Relaxed structures from a DFT study of the etch step CHF3(g) → CHF2 (on 1 O) + F (on 2 In) (CHF3 breaking its C-F bond) on bare bixbyite In2O3(111)

They can include metastable forms, forms that only their symmetry keeps from distorting, and reference structures, such as a clean host or a free molecule. Many lattices were held, and may come from another functional. Learned potentials proposed many of the starting structures, and made any amorphous part.

A slab (1 C, 3 F, 1 H, 48 In and 72 O atoms), relaxed in r2SCAN+rVV10 with the first 40 atoms held:
125
Lattice="14.3236 0 0 -7.1618 12.4046 0 0 0 25" pbc="T T F"
O -0.072 6.263 6
O 1.769 9.211 6
O -1.705 9.331 6
O 3.417 6.011 6.369
O -3.668 6.436 6.37
O 0.243 12.359 6.369
O 10.505 0.03 6.508
O 8.788 2.981 6.468
O 1.933 3.287 6.508
O 5.347 3.3 6.468
O 7.343 6.12 6.468
O 9.039 9.083 6.508
In -0.003 8.268 6.784
In 6.966 1.944 6.857
In 9.152 5.06 6.857
In 5.36 5.396 6.857
In -1.804 5.543 6.966
In 3.259 8.071 6.965
In -1.463 11.191 6.966
In 10.611 2.016 7.104
In 3.6 2.203 7.105
In 1.517 5.307 7.093
In 7.267 8.181 7.105
In -3.327 8.433 7.094
In 1.802 11.065 7.093
In 0.326 2.225 7.333
In -5.4 11.005 7.333
In 5.066 11.575 7.333
O 1.904 0.682 7.372
O 12.775 1.308 7.37
O 6.798 10.41 7.373
O 5.116 0.781 7.595
O 11.085 4.04 7.595
O 5.277 7.579 7.595
O -0.346 4.232 7.854
O 3.665 9.989 7.854
O -3.326 10.585 7.854
O 1.596 7.308 8.069
O -1.633 7.364 8.07
O 0.03 10.133 8.069
O 7.21 2.214 8.959
O 5.447 5.04 8.962
O 8.805 5.157 8.961
O 10.522 1.811 9.243
O 3.468 2.396 9.236
O 7.501 8.194 9.233
O 1.914 4.883 9.396
O -3.92 8.293 9.37
O 1.978 11.643 9.36
O 0.281 1.972 9.49
O -5.6 11.141 9.482
O 5.301 11.675 9.468
In 5.604 7.091 9.745
In 2.05 0.836 9.81
In 5.346 1.294 9.769
In 10.529 3.981 9.766
In 6.859 10.208 9.807
In 12.558 1.325 9.92
In -0.012 4.131 10.001
In 7.156 4.136 9.99
In -3.577 10.335 9.975
In 3.582 10.334 9.966
In -2.049 7.433 10.123
In 0.307 10.443 10.138
In 8.699 1.147 10.172
In 3.773 4.29 10.217
In 1.734 6.96 10.158
In 8.976 6.971 10.203
O -0.312 6.283 10.514
O 5.206 8.994 10.539
O -1.59 9.517 10.477
O 12.378 3.362 10.645
O 1.922 9.031 10.577
O -3.263 12.379 10.59
O 6.807 0.064 10.71
O 10.856 5.872 10.73
O 3.797 6.457 10.736
O 5.496 3.125 11.01
O 8.863 3.245 10.999
O 7.1 6.072 11.006
O 1.653 0.948 11.867
O 7.082 10.552 11.901
O 12.628 0.865 12.009
O 3.722 10.711 12.05
O 0.317 4.027 12.135
O -3.856 10.104 12.106
O 9 0.729 12.273
O 3.215 4.238 12.386
O 9.199 7.49 12.366
O 0.307 10.279 12.477
O -1.927 7.579 12.619
In -1.779 9.66 12.623
In -0.32 6.051 12.665
O 1.526 7.025 12.653
In 5.38 9.461 12.735
In 2.138 9.328 12.8
In 7.073 0.055 12.873
In -1.579 2.931 12.921
In 10.72 6.064 12.869
In 3.637 6.277 12.874
In -3.817 12.259 12.87
In 0.054 0.047 13.038
In 1.789 2.754 13.029
In 8.629 9.486 12.997
In 10.849 0.127 13.149
In 8.928 2.873 13.103
In 5.158 3.219 13.121
In 7.344 6.305 13.114
O 6.957 2.139 13.506
O -1.947 4.967 13.48
O 8.967 4.97 13.514
O 5.501 5.31 13.502
O 3.822 8.258 13.467
O -1.888 11.582 13.477
O 3.645 1.845 13.63
O 6.934 8.314 13.612
O 10.845 2.211 13.67
O -5.493 11.368 13.948
O 0.05 1.976 13.976
O 5.485 11.408 14.144
F 2.357 11.122 14.225
C 5.43 11.381 15.494
F 4.939 10.188 15.921
F 4.54 12.344 15.914
H 6.391 11.565 15.988

A slab (1 C, 3 F, 1 H, 48 In and 72 O atoms), relaxed in r2SCAN+rVV10 with the first 40 atoms held:
125
Lattice="14.3236 0 0 -7.1618 12.4046 0 0 0 25" pbc="T T F"
O -0.072 6.263 6
O 1.769 9.211 6
O -1.705 9.331 6
O 3.417 6.011 6.369
O -3.668 6.436 6.37
O 0.243 12.359 6.369
O 10.505 0.03 6.508
O 8.788 2.981 6.468
O 1.933 3.287 6.508
O 5.347 3.3 6.468
O 7.343 6.12 6.468
O 9.039 9.083 6.508
In -0.003 8.268 6.784
In 6.966 1.944 6.857
In 9.152 5.06 6.857
In 5.36 5.396 6.857
In -1.804 5.543 6.966
In 3.259 8.071 6.965
In -1.463 11.191 6.966
In 10.611 2.016 7.104
In 3.6 2.203 7.105
In 1.517 5.307 7.093
In 7.267 8.181 7.105
In -3.327 8.433 7.094
In 1.802 11.065 7.093
In 0.326 2.225 7.333
In -5.4 11.005 7.333
In 5.066 11.575 7.333
O 1.904 0.682 7.372
O 12.775 1.308 7.37
O 6.798 10.41 7.373
O 5.116 0.781 7.595
O 11.085 4.04 7.595
O 5.277 7.579 7.595
O -0.346 4.232 7.854
O 3.665 9.989 7.854
O -3.326 10.585 7.854
O 1.596 7.308 8.069
O -1.633 7.364 8.07
O 0.03 10.133 8.069
O 7.218 2.201 8.965
O 5.452 5.049 8.966
O 8.807 5.158 8.965
O 10.52 1.814 9.242
O 3.47 2.385 9.243
O 7.489 8.204 9.243
O 1.93 4.865 9.379
O -3.917 8.298 9.377
O 1.978 11.643 9.373
O 0.306 1.986 9.479
O -5.597 11.142 9.478
O 5.282 11.678 9.478
In 5.349 1.289 9.766
In 10.528 3.989 9.765
In 5.602 7.121 9.763
In 6.855 10.22 9.845
In 2.043 0.828 9.855
In 12.581 1.355 9.856
In -0.003 4.134 9.986
In 7.16 4.136 9.989
In -3.582 10.338 9.985
In 3.575 10.335 9.985
In 1.74 6.912 10.125
In -2.048 7.441 10.125
In 0.305 10.453 10.129
In 8.715 1.145 10.203
In 3.789 4.277 10.213
In 8.971 6.98 10.211
O -0.309 6.283 10.502
O 1.879 8.991 10.506
O -1.572 9.53 10.494
O -1.936 3.4 10.601
O 5.181 9.028 10.593
O -3.251 12.378 10.6
O 6.826 0.064 10.729
O 10.852 5.883 10.733
O 3.801 6.453 10.734
O 5.513 3.114 11.011
O 8.866 3.228 11.006
O 7.098 6.073 11.011
O 1.625 0.899 11.911
O 12.728 0.948 11.914
O 7.128 10.543 11.905
O 0.341 4.03 12.117
O -3.843 10.092 12.115
O 3.496 10.684 12.117
O 9.044 0.7 12.348
O 3.233 4.223 12.38
O 9.204 7.489 12.376
In -0.326 6.044 12.645
O 1.548 6.962 12.625
O -1.908 7.586 12.61
In -1.764 9.668 12.638
O 0.357 10.268 12.579
In 2.089 9.101 12.66
In 7.062 0.081 12.869
In -1.523 2.961 12.885
In 10.723 6.065 12.871
In 3.71 6.249 12.871
In 5.363 9.596 12.85
In -3.838 12.239 12.887
In 11.045 0.199 13.009
In 1.796 2.723 13.021
In 8.625 9.48 13.018
In 8.96 2.873 13.113
In 5.168 3.201 13.12
In 7.354 6.322 13.119
In 7.154 12.399 13.209
O 6.979 2.144 13.514
O -1.933 4.982 13.481
O 8.974 4.97 13.516
O 5.533 5.282 13.517
O 3.831 8.235 13.469
O -1.88 11.59 13.478
O 3.661 1.831 13.628
O 10.902 2.261 13.614
O 6.918 8.314 13.625
O 0.062 2.003 13.997
O -5.463 11.339 13.996
O 5.37 11.439 14.008
F 2.49 11.998 15.185
F 2.1 9.866 15.322
H 3.958 10.672 15.559
C 2.904 10.848 15.802
F 2.666 10.975 17.095

A slab (1 C, 3 F, 1 H, 48 In and 72 O atoms), relaxed in r2SCAN+rVV10 with the first 40 atoms held:
125
Lattice="14.3236 0 0 -7.1618 12.4046 0 0 0 25" pbc="T T F"
O -0.072 6.263 6
O 1.769 9.211 6
O -1.705 9.331 6
O 3.417 6.011 6.369
O -3.668 6.436 6.37
O 0.243 12.359 6.369
O 10.505 0.03 6.508
O 8.788 2.981 6.468
O 1.933 3.287 6.508
O 5.347 3.3 6.468
O 7.343 6.12 6.468
O 9.039 9.083 6.508
In -0.003 8.268 6.784
In 6.966 1.944 6.857
In 9.152 5.06 6.857
In 5.36 5.396 6.857
In -1.804 5.543 6.966
In 3.259 8.071 6.965
In -1.463 11.191 6.966
In 10.611 2.016 7.104
In 3.6 2.203 7.105
In 1.517 5.307 7.093
In 7.267 8.181 7.105
In -3.327 8.433 7.094
In 1.802 11.065 7.093
In 0.326 2.225 7.333
In -5.4 11.005 7.333
In 5.066 11.575 7.333
O 1.904 0.682 7.372
O 12.775 1.308 7.37
O 6.798 10.41 7.373
O 5.116 0.781 7.595
O 11.085 4.04 7.595
O 5.277 7.579 7.595
O -0.346 4.232 7.854
O 3.665 9.989 7.854
O -3.326 10.585 7.854
O 1.596 7.308 8.069
O -1.633 7.364 8.07
O 0.03 10.133 8.069
O 7.22 2.197 8.966
O 5.452 5.049 8.967
O 8.807 5.153 8.966
O 10.52 1.813 9.243
O 3.471 2.384 9.243
O 7.487 8.202 9.242
O 1.93 4.865 9.377
O -3.917 8.298 9.378
O 1.978 11.646 9.375
O 0.308 1.986 9.478
O -5.597 11.142 9.478
O 5.285 11.678 9.478
In 5.35 1.291 9.767
In 10.528 3.988 9.765
In 5.597 7.121 9.766
In 6.856 10.217 9.85
In 2.044 0.828 9.855
In 12.582 1.357 9.854
In -0.002 4.133 9.986
In 7.16 4.133 9.989
In -3.582 10.338 9.987
In 3.579 10.337 9.982
In 1.736 6.911 10.125
In -2.05 7.441 10.125
In 0.304 10.455 10.125
In 8.719 1.143 10.212
In 3.79 4.277 10.212
In 8.969 6.98 10.209
O -0.315 6.28 10.498
O 1.875 8.996 10.497
O -1.568 9.53 10.499
O -1.936 3.403 10.6
O 5.178 9.027 10.597
O -3.248 12.377 10.6
O 6.83 0.064 10.735
O 10.846 5.884 10.735
O 3.796 6.453 10.737
O 5.516 3.114 11.013
O 8.867 3.218 11.011
O 7.1 6.071 11.006
O 1.627 0.898 11.911
O 12.727 0.956 11.908
O 7.131 10.53 11.908
O 0.343 4.033 12.117
O -3.844 10.088 12.117
O 3.495 10.687 12.11
O 9.044 0.688 12.379
O 3.234 4.213 12.37
O 9.194 7.49 12.38
In -0.33 6.042 12.642
O 1.541 6.966 12.599
O -1.913 7.583 12.61
In 2.093 9.102 12.641
In -1.767 9.665 12.643
O 0.359 10.264 12.609
In 7.051 0.086 12.873
In -1.52 2.96 12.887
In 10.72 6.065 12.872
In 3.673 6.238 12.879
In 5.355 9.607 12.868
In -3.839 12.238 12.888
In 11.06 0.195 13.02
In 1.8 2.724 13.026
In 8.62 9.476 13.029
In 8.961 2.871 13.12
In 5.166 3.211 13.124
In 7.354 6.32 13.111
In 7.16 12.401 13.206
O 6.977 2.149 13.516
O -1.936 4.979 13.479
O 8.975 4.968 13.515
O 5.531 5.297 13.519
O 3.82 8.24 13.481
O -1.882 11.587 13.481
O 3.666 1.829 13.626
O 10.904 2.256 13.624
O 6.903 8.305 13.651
O 0.066 2.004 13.994
O -5.46 11.337 13.997
O 5.386 11.453 13.99
F 3.241 5.958 15.351
H 4.843 7.2 15.452
C 4.185 6.631 16.112
F 4.836 5.712 16.816
F 3.508 7.419 16.941
